Relaxed structures from a DFT study of NiP2 (Pa-3)

They can include metastable forms and reference structures, such as a clean host or a free molecule. Learned potentials proposed many of the starting structures, and made any amorphous part.

A crystal (NiP2), relaxed in rev-vdW-DF2:
{"group": "C2/c", "cell": {"a": 6.424, "b": 5.614, "c": 5.628, "beta": 119.5}, "sites": [["Ni", "4d", 0.25, 0.25, 0.5], ["P", "8f", 0.1986, 0.3859, 0.8346]]}
